Relaxed surfaces of Ra2Pa2O7 (Imma)

Miller indices refer to the conventional cell with roughly a = 8.3 Å, b = 11.5 Å, c = 8.4 Å. A slab's termination, or an adsorbate's site, needn't be the most stable one. Unless it was free, the lattice is the bulk crystal's, which may come from another functional.

A (001) slab with Ra2O2 beyond the crystal's formula (O44Pa12Ra14), relaxed in r2SCAN:
70
Lattice="8.3369 0 0 0 11.5379 0 0 0 29.751" pbc="T T F"
O 1.706 4.307 8.408
O 6.63 4.307 8.408
Ra 4.168 5.923 8.645
Ra 4.168 10.938 8.658
Pa 0 5.389 8.816
O 1.508 6.899 9.426
O 6.829 6.899 9.426
O 1.878 10.137 9.454
O 6.459 10.137 9.454
O 4.168 8.458 9.935
O 0 4.301 10.656
Pa 2.04 8.606 10.73
Pa 6.297 8.606 10.73
O 4.168 0.891 10.827
Ra 2.231 2.964 10.829
Ra 6.106 2.964 10.829
O 4.168 4.78 10.957
O 0 8.7 11.657
O 2.523 7.162 12.347
O 5.814 7.162 12.347
O 2.503 10.142 12.296
O 5.834 10.142 12.296
Ra 0 11.438 12.581
Ra 0 5.841 12.766
Pa 4.168 11.497 12.764
Pa 4.168 5.803 12.871
O 2.48 1.412 13.309
O 5.857 1.412 13.309
O 2.505 4.374 13.33
O 5.832 4.374 13.33
O 0 2.907 14.171
O 4.168 10.5 14.577
O 4.168 6.731 14.759
Pa 2.084 2.884 14.876
Pa 6.253 2.884 14.876
Ra 2.084 8.653 14.876
Ra 6.253 8.653 14.876
O 0 10.576 14.993
O 0 6.806 15.174
O 4.168 2.862 15.58
O 1.664 1.395 16.421
O 6.673 1.395 16.421
O 1.688 4.357 16.442
O 6.649 4.357 16.442
Pa 0 11.504 16.88
Pa 0 5.81 16.988
Ra 4.168 11.465 16.985
Ra 4.168 5.869 17.17
O 1.646 10.144 17.404
O 6.691 10.144 17.404
O 1.665 7.165 17.455
O 6.672 7.165 17.455
O 4.168 8.606 18.094
O 0 0.989 18.795
Ra 1.937 2.805 18.922
Ra 6.4 2.805 18.922
O 0 4.877 18.924
Pa 2.129 8.701 19.021
Pa 6.208 8.701 19.021
O 4.168 1.468 19.095
O 0 8.849 19.816
O 2.29 7.17 20.297
O 6.047 7.17 20.297
O 2.66 10.408 20.325
O 5.677 10.408 20.325
Pa 4.168 0.38 20.935
Ra 0 6.369 21.093
Ra 0 11.383 21.106
O 2.462 1.462 21.343
O 5.875 1.462 21.343

A (001) slab with O beyond the crystal's formula (O36Pa10Ra10, net moment 2 μB), relaxed in r2SCAN:
56
Lattice="8.3369 0 0 0 11.5379 0 0 0 25.5348" pbc="T T F"
O 1.696 1.094 8.137
O 6.641 1.094 8.137
O 1.696 4.674 8.137
O 6.641 4.674 8.137
Ra 4.168 6.087 8.566
Ra 4.168 11.22 8.566
Pa 0 0.14 8.676
Pa 0 5.629 8.676
O 1.529 7.107 9.36
O 6.807 7.107 9.36
O 1.529 10.199 9.36
O 6.807 10.199 9.36
O 4.168 8.653 9.947
O 0 1.228 10.44
O 0 4.54 10.44
Ra 2.14 2.884 10.554
Ra 6.197 2.884 10.554
O 4.168 0.867 10.839
O 4.168 4.902 10.839
Pa 2.037 8.653 10.773
Pa 6.3 8.653 10.773
O 0 8.653 11.619
O 2.507 7.18 12.291
O 5.83 7.18 12.291
O 2.507 10.127 12.291
O 5.83 10.127 12.291
Ra 0 0 12.767
Pa 4.168 0 12.767
Ra 0 5.769 12.767
Pa 4.168 5.769 12.767
O 2.507 1.411 13.244
O 5.83 1.411 13.244
O 2.507 4.358 13.244
O 5.83 4.358 13.244
O 0 2.884 13.916
O 4.168 6.636 14.695
O 4.168 10.671 14.695
Pa 2.037 2.884 14.762
Pa 6.3 2.884 14.762
Ra 2.14 8.653 14.981
Ra 6.197 8.653 14.981
O 0 6.997 15.094
O 0 10.309 15.094
O 4.168 2.884 15.588
O 1.529 1.339 16.175
O 6.807 1.339 16.175
O 1.529 4.43 16.175
O 6.807 4.43 16.175
Pa 0 5.909 16.859
Pa 0 11.398 16.859
Ra 4.168 0.318 16.969
Ra 4.168 5.451 16.969
O 1.696 6.863 17.398
O 6.641 6.863 17.398
O 1.696 10.443 17.398
O 6.641 10.443 17.398

A (001) slab with Ra6O10 beyond the crystal's formula (O80Pa20Ra26), relaxed in r2SCAN:
126
Lattice="11.5379 0 0 0 16.6739 0 0 0 28.5688" pbc="T T F"
O 1.272 4.168 8.228
O 4.497 4.168 8.228
O 0.293 12.882 8.315
O 5.476 12.882 8.315
Ra 2.884 2.274 8.366
Ra 2.884 6.062 8.373
Ra 2.884 12.573 8.785
O 6.864 2.378 9.567
O 10.443 2.378 9.567
O 6.859 5.953 9.567
O 10.448 5.953 9.567
Pa 5.883 4.162 9.936
Pa 11.424 4.162 9.936
O 7.118 10.727 10.008
O 10.189 10.727 10.008
O 7.143 14.359 9.982
O 10.164 14.359 9.982
Pa 6.199 12.541 10.124
Pa 11.108 12.541 10.124
Ra 0.155 16.57 10.11
Ra 5.614 16.57 10.11
Ra 0.164 8.427 10.165
Ra 5.604 8.427 10.165
O 1.454 2.549 10.649
O 4.315 2.549 10.649
O 1.421 11.024 10.59
O 4.348 11.024 10.59
O 1.451 5.78 10.653
O 4.318 5.78 10.653
O 1.41 13.972 10.689
O 4.359 13.972 10.689
O 2.884 8.34 11.277
O 2.884 16.658 11.323
Ra 8.653 6.242 11.731
Ra 8.653 2.067 11.764
O 6.943 4.16 11.785
O 10.363 4.16 11.785
Pa 2.884 10.474 12.103
O 6.902 12.456 12.065
O 10.405 12.456 12.065
Pa 2.884 2.107 12.191
Pa 2.884 6.222 12.191
Pa 2.884 14.539 12.178
Ra 8.653 14.624 12.346
O 6.731 0.023 12.418
O 10.576 0.023 12.418
O 6.761 8.266 12.433
O 10.546 8.266 12.433
Ra 8.653 10.363 12.351
O 2.884 4.168 12.993
O 2.884 12.495 13.029
O 1.334 9.964 13.527
O 4.435 9.964 13.527
O 1.361 15.024 13.63
O 4.408 15.024 13.63
O 1.379 1.664 13.691
O 4.39 1.664 13.691
O 1.374 6.675 13.682
O 4.395 6.675 13.682
Ra 5.909 4.178 14.204
Ra 11.398 4.178 14.204
Pa 0 0 14.284
Pa 5.769 0 14.284
Pa 0 8.337 14.284
Pa 5.769 8.337 14.284
Ra 0.14 12.496 14.365
Ra 5.629 12.496 14.365
O 7.13 1.65 14.939
O 10.176 1.65 14.939
O 7.143 9.999 14.887
O 10.164 9.999 14.887
O 7.147 15.01 14.878
O 10.159 15.01 14.878
O 7.103 6.71 15.042
O 10.204 6.71 15.042
O 8.653 4.178 15.54
O 8.653 12.506 15.575
O 0.992 8.408 16.136
O 4.777 8.408 16.136
Ra 2.884 2.05 16.223
Ra 2.884 6.311 16.217
O 0.962 16.651 16.151
O 4.807 16.651 16.151
Pa 8.653 2.134 16.391
Pa 8.653 10.452 16.378
Pa 8.653 14.567 16.378
O 1.133 4.218 16.504
O 4.636 4.218 16.504
Pa 8.653 6.2 16.465
Ra 2.884 10.432 16.838
O 1.174 12.514 16.784
O 4.595 12.514 16.784
Ra 2.884 14.607 16.805
O 8.653 0.016 17.246
O 8.653 8.334 17.292
O 7.179 2.702 17.88
O 10.128 2.702 17.88
O 7.22 10.894 17.916
O 10.087 10.894 17.916
O 7.223 14.124 17.92
O 10.084 14.124 17.92
O 7.19 5.65 17.979
O 10.117 5.65 17.979
Pa 0.43 4.133 18.445
Pa 5.339 4.133 18.445
Ra 5.933 8.246 18.404
Ra 11.373 8.246 18.404
Ra 5.924 0.104 18.459
Ra 11.383 0.104 18.459
O 1.374 2.315 18.587
O 4.395 2.315 18.587
O 1.349 5.947 18.561
O 4.42 5.947 18.561
Pa 0.114 12.512 18.633
Pa 5.655 12.512 18.633
O 1.09 10.721 19.002
O 4.679 10.721 19.002
O 1.095 14.296 19.002
O 4.674 14.296 19.002
Ra 8.653 4.101 19.784
Ra 8.653 10.612 20.196
Ra 8.653 14.4 20.202
O 6.062 3.791 20.254
O 11.245 3.791 20.254
O 7.041 12.506 20.341
O 10.266 12.506 20.341

A (001) slab with Ra6O10 beyond the crystal's formula (O80Pa20Ra26, net moment 8 μB), relaxed in r2SCAN:
126
Lattice="11.5379 0 0 0 16.6739 0 0 0 28.5688" pbc="T T F"
O 1.266 4.166 8.237
O 4.503 4.166 8.237
O 0.284 12.668 8.281
O 5.485 12.668 8.281
Ra 2.884 2.273 8.383
Ra 2.884 6.059 8.381
Ra 2.884 12.535 8.781
O 6.863 2.381 9.561
O 10.443 2.381 9.561
O 6.861 5.952 9.56
O 10.446 5.952 9.56
Pa 5.879 4.165 9.945
Pa 11.428 4.165 9.945
O 7.115 10.678 9.986
O 10.192 10.678 9.986
O 7.117 14.36 9.987
O 10.19 14.36 9.987
Ra 0.173 8.441 10.15
Ra 5.596 8.441 10.15
Pa 6.19 12.519 10.135
Pa 11.117 12.519 10.135
Ra 0.169 16.561 10.127
Ra 5.599 16.561 10.127
O 1.426 11.019 10.615
O 4.343 11.019 10.615
O 1.446 2.568 10.658
O 4.323 2.568 10.658
O 1.445 5.769 10.657
O 4.324 5.769 10.657
O 1.422 13.986 10.658
O 4.347 13.986 10.658
O 2.884 0.004 11.312
O 2.884 8.329 11.291
Ra 8.653 2.072 11.79
O 6.945 4.165 11.786
O 10.361 4.165 11.786
Ra 8.653 6.251 11.771
Pa 2.884 10.472 12.123
O 6.921 12.484 12.064
O 10.386 12.484 12.064
Pa 2.884 2.112 12.203
Pa 2.884 6.223 12.199
Pa 2.884 14.541 12.156
Ra 8.653 10.356 12.336
Ra 8.653 14.641 12.316
O 6.734 0.047 12.418
O 10.573 0.047 12.418
O 6.749 8.272 12.424
O 10.558 8.272 12.424
O 2.884 4.17 13
O 2.884 12.499 13.023
O 1.341 9.969 13.561
O 4.428 9.969 13.561
O 1.353 15.031 13.607
O 4.416 15.031 13.607
O 1.38 1.666 13.696
O 4.388 1.666 13.696
O 1.378 6.673 13.69
O 4.391 6.673 13.69
Ra 5.902 4.171 14.21
Ra 11.405 4.171 14.21
Pa 0 0 14.284
Pa 5.769 0 14.284
Pa 0 8.337 14.284
Pa 5.769 8.337 14.284
Ra 0.133 12.503 14.359
Ra 5.636 12.503 14.359
O 7.147 10.001 14.879
O 10.16 10.001 14.879
O 7.149 15.008 14.873
O 10.157 15.008 14.873
O 7.122 1.643 14.962
O 10.185 1.643 14.962
O 7.11 6.705 15.007
O 10.197 6.705 15.007
O 8.653 4.174 15.546
O 8.653 12.504 15.569
O 0.98 8.402 16.145
O 4.789 8.402 16.145
Ra 2.884 6.318 16.233
O 0.965 16.627 16.151
O 4.804 16.627 16.151
Ra 2.884 2.033 16.252
Pa 8.653 2.133 16.413
Pa 8.653 6.202 16.445
Pa 8.653 10.451 16.37
Pa 8.653 14.562 16.366
O 1.152 4.189 16.504
O 4.617 4.189 16.504
Ra 2.884 10.423 16.798
O 1.176 12.508 16.783
O 4.593 12.508 16.783
Ra 2.884 14.602 16.778
O 8.653 8.345 17.277
O 8.653 16.67 17.257
O 7.191 2.688 17.911
O 10.116 2.688 17.911
O 7.214 10.905 17.912
O 10.093 10.905 17.912
O 7.215 14.106 17.911
O 10.092 14.106 17.911
O 7.195 5.655 17.954
O 10.112 5.655 17.954
Ra 5.938 0.113 18.441
Ra 11.368 0.113 18.441
Pa 0.421 4.155 18.434
Pa 5.348 4.155 18.434
Ra 5.941 8.233 18.419
Ra 11.365 8.233 18.419
O 1.348 2.314 18.582
O 4.421 2.314 18.582
O 1.346 5.996 18.583
O 4.423 5.996 18.583
Pa 0.11 12.509 18.624
Pa 5.659 12.509 18.624
O 1.092 10.722 19.009
O 4.677 10.722 19.009
O 1.094 14.293 19.008
O 4.674 14.293 19.008
Ra 8.653 4.138 19.787
Ra 8.653 10.614 20.187
Ra 8.653 14.401 20.186
O 6.053 4.005 20.288
O 11.254 4.005 20.288
O 7.035 12.508 20.332
O 10.272 12.508 20.332

A (001) slab with Ra4O7 beyond the crystal's formula (O42Pa10Ra14), relaxed in r2SCAN:
66
Lattice="8.3369 0 0 0 11.5379 0 0 0 29.2038" pbc="T T F"
O 4.168 0.997 8.607
Ra 2.383 2.884 8.624
Ra 5.954 2.884 8.624
O 4.168 4.772 8.608
O 0 2.885 8.81
O 2.395 6.906 10.032
O 5.942 6.906 10.032
O 2.395 10.401 10.032
O 5.942 10.401 10.032
Ra 0 0.29 10.384
Ra 0 5.479 10.384
Pa 4.168 5.955 10.37
Pa 4.168 11.352 10.37
O 2.607 1.425 11.056
O 5.73 1.425 11.056
O 2.607 4.344 11.056
O 5.73 4.344 11.056
O 0 2.884 11.935
O 4.168 6.94 12.232
O 4.168 10.367 12.232
Ra 2.043 8.653 12.399
Ra 6.294 8.653 12.399
Pa 2.134 2.884 12.598
Pa 6.203 2.884 12.598
O 0 6.675 12.725
O 0 10.632 12.725
O 4.168 2.885 13.445
O 1.693 1.391 14.093
O 6.644 1.391 14.093
O 1.693 4.378 14.093
O 6.644 4.378 14.093
Pa 0 0 14.602
Ra 4.168 0 14.602
Pa 0 5.769 14.602
Ra 4.168 5.769 14.602
O 1.693 7.16 15.111
O 6.644 7.16 15.111
O 1.693 10.147 15.111
O 6.644 10.147 15.111
O 4.168 8.653 15.759
O 0 0.906 16.479
O 0 4.863 16.479
Pa 2.134 8.653 16.606
Pa 6.203 8.653 16.606
Ra 2.043 2.885 16.805
Ra 6.294 2.885 16.805
O 4.168 1.171 16.972
O 4.168 4.598 16.972
O 0 8.654 17.269
O 2.607 7.194 18.148
O 5.73 7.194 18.148
O 2.607 10.113 18.147
O 5.73 10.113 18.147
Pa 4.168 0.186 18.833
Pa 4.168 5.583 18.833
Ra 0 6.058 18.82
Ra 0 11.248 18.82
O 2.395 1.137 19.172
O 5.942 1.137 19.172
O 2.395 4.631 19.172
O 5.942 4.631 19.172
O 0 8.653 20.394
O 4.168 6.766 20.596
Ra 2.383 8.653 20.579
Ra 5.954 8.653 20.579
O 4.168 10.541 20.596

A (001) slab with Ra4O7 beyond the crystal's formula (O42Pa10Ra14, net moment 6 μB), relaxed in r2SCAN:
66
Lattice="8.3369 0 0 0 11.5379 0 0 0 29.2038" pbc="T T F"
O 4.168 1.025 8.596
Ra 2.394 2.884 8.64
Ra 5.943 2.884 8.64
O 4.168 4.744 8.596
O 0 2.885 8.706
O 2.385 6.895 10.015
O 5.952 6.895 10.015
O 2.385 10.411 10.015
O 5.952 10.411 10.015
Ra 0 0.275 10.4
Ra 0 5.494 10.4
Pa 4.168 5.939 10.376
Pa 4.168 11.368 10.376
O 2.606 1.427 11.046
O 5.731 1.427 11.046
O 2.606 4.341 11.046
O 5.731 4.341 11.046
O 0 2.884 11.892
O 4.168 6.94 12.227
O 4.168 10.367 12.227
Ra 2.052 8.653 12.406
Ra 6.285 8.653 12.406
Pa 2.131 2.884 12.596
Pa 6.206 2.884 12.596
O 0 6.68 12.721
O 0 10.626 12.721
O 4.168 2.884 13.431
O 1.687 1.391 14.089
O 6.65 1.391 14.089
O 1.687 4.378 14.089
O 6.65 4.378 14.089
Pa 0 0 14.602
Ra 4.168 0 14.602
Pa 0 5.769 14.602
Ra 4.168 5.769 14.602
O 1.687 7.16 15.115
O 6.65 7.16 15.115
O 1.687 10.147 15.115
O 6.65 10.147 15.115
O 4.168 8.653 15.773
O 0 0.911 16.483
O 0 4.858 16.483
Pa 2.131 8.653 16.607
Pa 6.206 8.653 16.607
Ra 2.052 2.884 16.798
Ra 6.285 2.884 16.798
O 4.168 1.171 16.977
O 4.168 4.598 16.977
O 0 8.653 17.312
O 2.606 7.196 18.158
O 5.731 7.196 18.158
O 2.606 10.11 18.158
O 5.731 10.11 18.158
Pa 4.168 0.17 18.828
Pa 4.168 5.599 18.828
Ra 0 6.044 18.803
Ra 0 11.263 18.803
O 2.385 1.126 19.189
O 5.952 1.126 19.189
O 2.385 4.642 19.189
O 5.952 4.642 19.189
O 0 8.653 20.497
O 4.168 6.794 20.607
Ra 2.394 8.653 20.564
Ra 5.943 8.653 20.564
O 4.168 10.513 20.607

A (001) slab with Pa8O18 beyond the crystal's formula (O88Pa28Ra20), relaxed in r2SCAN:
136
Lattice="14.2347 0 0 4.4692 13.5149 0 0 0 31.6029" pbc="T T F"
O 4.389 8.688 8.703
O 16.454 11.549 8.713
O 9.928 1.177 8.957
O 6.844 3.747 9.174
Pa 8.308 2.508 9.523
O 7.185 0.602 9.677
Pa 5.55 7.32 9.864
Pa 3.426 10.216 9.896
Pa 15.483 13.1 9.902
O 7.234 8.627 10.126
O 3.813 6.118 10.362
O 5.225 11.27 10.454
O 9.881 3.776 10.574
O 16.206 8.821 10.777
O 12.037 1.153 10.953
O 13.821 12.681 11.156
Ra 4.922 3.537 11.33
O 6.488 6.181 11.274
O 4.8 8.772 11.254
O 16.668 11.724 11.263
O 7.547 2.293 11.524
Ra 9.297 6.847 11.473
Ra 0.346 0.23 11.568
Pa 11.723 3.274 11.601
Pa 16.422 6.809 11.647
Ra 13.718 9.893 11.571
Pa 6.777 10.177 11.649
Pa 7.235 0.045 11.699
O 14.357 7.188 12.233
O 11.354 11.381 12.227
O 13.761 2.967 12.326
O 11.744 5.339 12.31
O 7.137 12.235 12.325
O 5.204 0.629 12.381
O 2.166 4.785 12.359
O 8.75 9.51 12.379
O 2.294 1.698 13.043
O 11.608 8.385 12.964
O 10.819 2.584 13.292
O 3.098 7.46 13.367
O 8.154 0.494 13.471
O 5.992 9.667 13.482
Pa 12.837 6.668 13.702
Pa 10.39 10.139 13.7
Ra 15.237 13.326 13.731
Pa 3.629 0.048 13.76
Pa 15.364 3.431 13.758
Ra 17.512 10.21 13.796
Ra 8.224 3.379 13.861
O 5.467 4.012 13.935
O 8.595 6.209 13.932
Ra 5.817 6.82 13.889
O 14.716 10.559 13.91
O 18.048 12.993 13.921
O 14.12 5.072 14.55
O 9.272 11.851 14.557
O 13.814 7.902 15.224
O 11.877 10.621 15.24
O 4.531 1.257 15.324
O 14.407 2.211 15.297
O 2.562 3.947 15.319
O 11.454 6.169 15.284
O 9.497 8.936 15.266
O 6.633 13.035 15.309
Ra 11.769 3.281 15.745
Pa 0 0 15.801
Ra 7.117 0 15.801
Pa 4.722 3.446 15.807
Ra 2.235 6.757 15.801
Pa 9.352 6.757 15.801
Pa 13.982 10.069 15.796
Ra 6.935 10.234 15.858
O 12.071 0.48 16.293
O 9.207 4.579 16.337
O 7.25 7.346 16.319
O 16.141 9.568 16.284
O 4.297 11.304 16.306
O 14.172 12.258 16.278
O 6.826 2.894 16.363
O 4.89 5.613 16.378
O 9.432 1.664 17.046
O 4.584 8.443 17.053
O 0.656 0.521 17.682
O 3.988 2.956 17.693
Ra 12.887 6.695 17.714
O 10.109 7.306 17.671
O 13.237 9.503 17.667
Ra 10.48 10.136 17.741
Ra 1.192 3.304 17.807
Pa 3.34 10.083 17.844
Pa 15.074 13.467 17.843
Ra 3.468 0.189 17.872
Pa 8.314 3.376 17.903
Pa 5.867 6.847 17.901
O 12.712 3.848 18.122
O 10.55 13.021 18.131
O 15.606 6.055 18.235
O 7.884 10.931 18.312
O 7.096 5.13 18.639
O 16.41 11.816 18.56
O 9.954 4.005 19.223
O 16.538 8.73 19.244
O 13.5 12.886 19.222
O 11.567 1.28 19.278
O 6.96 8.176 19.293
O 4.943 10.547 19.277
O 7.35 2.133 19.375
O 4.346 6.326 19.37
Pa 11.469 13.47 19.904
Pa 11.927 3.338 19.953
Ra 4.986 3.622 20.032
Pa 2.281 6.705 19.956
Pa 6.981 10.241 20.002
Ra 18.357 13.285 20.035
Ra 9.407 6.668 20.13
O 11.157 11.222 20.079
O 2.036 1.79 20.34
O 13.904 4.743 20.348
O 12.216 7.334 20.329
Ra 13.782 9.978 20.273
O 4.882 0.834 20.447
O 6.666 12.361 20.651
O 2.498 4.694 20.826
O 8.822 9.739 21.029
O 13.479 2.245 21.149
O 14.891 7.397 21.241
O 11.47 4.887 21.477
Pa 3.221 0.415 21.701
Pa 15.278 3.299 21.707
Pa 13.154 6.195 21.739
O 11.519 12.914 21.925
Pa 10.396 11.008 22.08
O 11.86 9.768 22.429
O 8.777 12.339 22.647
O 2.25 1.966 22.89
O 14.315 4.826 22.9

A (001) slab with Pa8O18 beyond the crystal's formula (O88Pa28Ra20, net moment 4 μB), relaxed in r2SCAN:
136
Lattice="14.2347 0 0 4.4692 13.5149 0 0 0 31.6029" pbc="T T F"
O 4.411 8.65 8.702
O 16.506 11.49 8.711
O 9.925 1.269 9.037
O 6.827 3.781 9.212
Pa 8.308 2.55 9.529
O 7.183 0.621 9.678
Pa 5.559 7.299 9.871
Pa 3.439 10.19 9.894
Pa 15.498 13.081 9.904
O 7.235 8.617 10.125
O 3.829 6.099 10.375
O 5.248 11.255 10.442
O 9.844 3.836 10.603
O 16.202 8.785 10.738
O 11.991 1.106 11.056
O 13.828 12.698 11.177
Ra 4.905 3.514 11.348
O 6.497 6.184 11.292
O 4.797 8.766 11.252
O 16.685 11.662 11.27
O 7.566 2.289 11.535
Ra 9.314 6.814 11.472
Ra 0.336 0.223 11.563
Pa 11.712 3.272 11.607
Pa 16.417 6.794 11.64
Ra 13.735 9.903 11.562
Pa 6.788 10.174 11.642
Pa 7.243 0.048 11.69
O 14.361 7.194 12.246
O 11.355 11.377 12.218
O 13.773 2.955 12.335
O 11.753 5.35 12.331
O 7.138 12.228 12.323
O 5.203 0.63 12.38
O 2.165 4.77 12.359
O 8.756 9.515 12.367
O 2.296 1.693 13.039
O 11.618 8.386 12.963
O 10.804 2.604 13.305
O 3.093 7.453 13.358
O 8.145 0.486 13.472
O 6.001 9.661 13.47
Pa 12.84 6.669 13.705
Pa 10.397 10.139 13.691
Ra 15.24 13.341 13.71
Pa 3.631 0.046 13.758
Pa 15.358 3.423 13.755
Ra 17.515 10.209 13.796
Ra 8.219 3.38 13.867
O 5.46 4.01 13.941
O 8.598 6.204 13.936
Ra 5.814 6.816 13.892
O 14.724 10.56 13.91
O 18.052 12.989 13.922
O 14.123 5.074 14.55
O 9.274 11.848 14.548
O 13.818 7.902 15.224
O 11.882 10.621 15.231
O 4.532 1.255 15.319
O 14.404 2.211 15.298
O 2.558 3.943 15.314
O 11.457 6.172 15.288
O 9.5 8.934 15.254
O 6.634 13.034 15.304
Pa 0 0 15.801
Ra 7.117 0 15.801
Ra 11.765 3.282 15.751
Pa 4.717 3.441 15.81
Ra 2.235 6.757 15.801
Pa 9.352 6.757 15.801
Pa 13.987 10.074 15.792
Ra 6.939 10.233 15.852
O 12.07 0.481 16.299
O 9.204 4.581 16.349
O 7.247 7.343 16.315
O 16.146 9.572 16.289
O 4.3 11.304 16.305
O 14.171 12.259 16.284
O 6.821 2.894 16.372
O 4.886 5.613 16.379
O 9.429 1.667 17.054
O 4.581 8.441 17.053
O 0.652 0.525 17.681
O 3.98 2.955 17.693
Ra 12.89 6.699 17.711
O 10.106 7.311 17.667
O 13.244 9.505 17.662
Ra 10.485 10.135 17.736
Ra 1.189 3.306 17.807
Pa 3.345 10.092 17.847
Pa 15.073 13.469 17.845
Ra 3.464 0.174 17.892
Pa 8.307 3.376 17.912
Pa 5.864 6.845 17.898
O 12.703 3.854 18.132
O 10.559 13.029 18.131
O 15.611 6.062 18.244
O 7.9 10.911 18.297
O 7.086 5.129 18.64
O 16.408 11.822 18.564
O 9.947 4 19.235
O 16.539 8.745 19.244
O 13.5 12.885 19.223
O 11.566 1.287 19.28
O 6.951 8.165 19.272
O 4.931 10.559 19.268
O 7.349 2.138 19.384
O 4.342 6.321 19.357
Pa 11.461 13.467 19.913
Pa 11.915 3.34 19.961
Ra 4.969 3.612 20.041
Pa 2.287 6.721 19.963
Pa 6.992 10.243 19.996
Ra 18.368 13.292 20.04
Ra 9.39 6.701 20.131
O 11.137 11.226 20.067
O 2.019 1.853 20.333
O 12.207 7.331 20.311
Ra 13.799 10.001 20.255
O 4.876 0.817 20.426
O 13.906 4.749 20.351
O 6.713 12.409 20.546
O 2.502 4.73 20.865
O 8.86 9.679 21
O 13.456 2.26 21.161
O 14.875 7.416 21.227
O 11.469 4.898 21.478
Pa 3.206 0.434 21.699
Pa 15.265 3.325 21.708
Pa 13.145 6.216 21.732
O 11.521 12.894 21.925
Pa 10.396 10.965 22.074
O 11.877 9.734 22.391
O 8.779 12.246 22.566
O 2.198 2.025 22.892
O 14.293 4.865 22.901
